Relaxed structures: ZnSe/MgS on Zn0.5625Cd0.4375Se(001)

Each layer is strained to the substrate's lattice, and an alloy is one quasirandom cell.

Bulk ZnSe, strained in its (001) plane (ZnSe), relaxed in r2SCAN+rVV10:
{"group": "I-4m2", "cell": {"a": 4.138, "c": 5.389}, "sites": [["Se", "2b", 0, 0, 0.5], ["Zn", "2d", 0, 0.5, 0.75]]}

Bulk MgS, strained in its (001) plane (MgS), relaxed in r2SCAN+rVV10:
{"group": "Imm2", "cell": {"a": 4.138, "b": 4.138, "c": 5.333}, "sites": [["Mg", "2b", 0, 0.5, 0.1249], ["S", "2a", 0, 0, 0.8751]]}

A superlattice of the two layers (6 Mg, 6 S, 6 Se and 6 Zn atoms), relaxed in r2SCAN:
24
Lattice="4.138 0 0 0 4.138 0 0 0 32.2289" pbc="T T T"
Zn 0 0 0.633
Se 2.069 0 1.985
Zn 2.069 2.069 3.34
Se 0 2.069 4.694
Zn 0 0 6.052
Se 2.069 0 7.403
Zn 2.069 2.069 8.759
Se 0 2.069 10.109
Zn 0 0 11.463
Se 2.069 0 12.813
Zn 2.069 2.069 14.169
Se 0 2.069 15.523
Mg 0 0 17.016
S 2.069 0 18.351
Mg 2.069 2.069 19.684
S 0 2.069 21.01
Mg 0 0 22.341
S 2.069 0 23.669
Mg 2.069 2.069 25.001
S 0 2.069 26.33
Mg 0 0 27.664
S 2.069 0 28.994
Mg 2.069 2.069 30.326
S 0 2.069 31.651
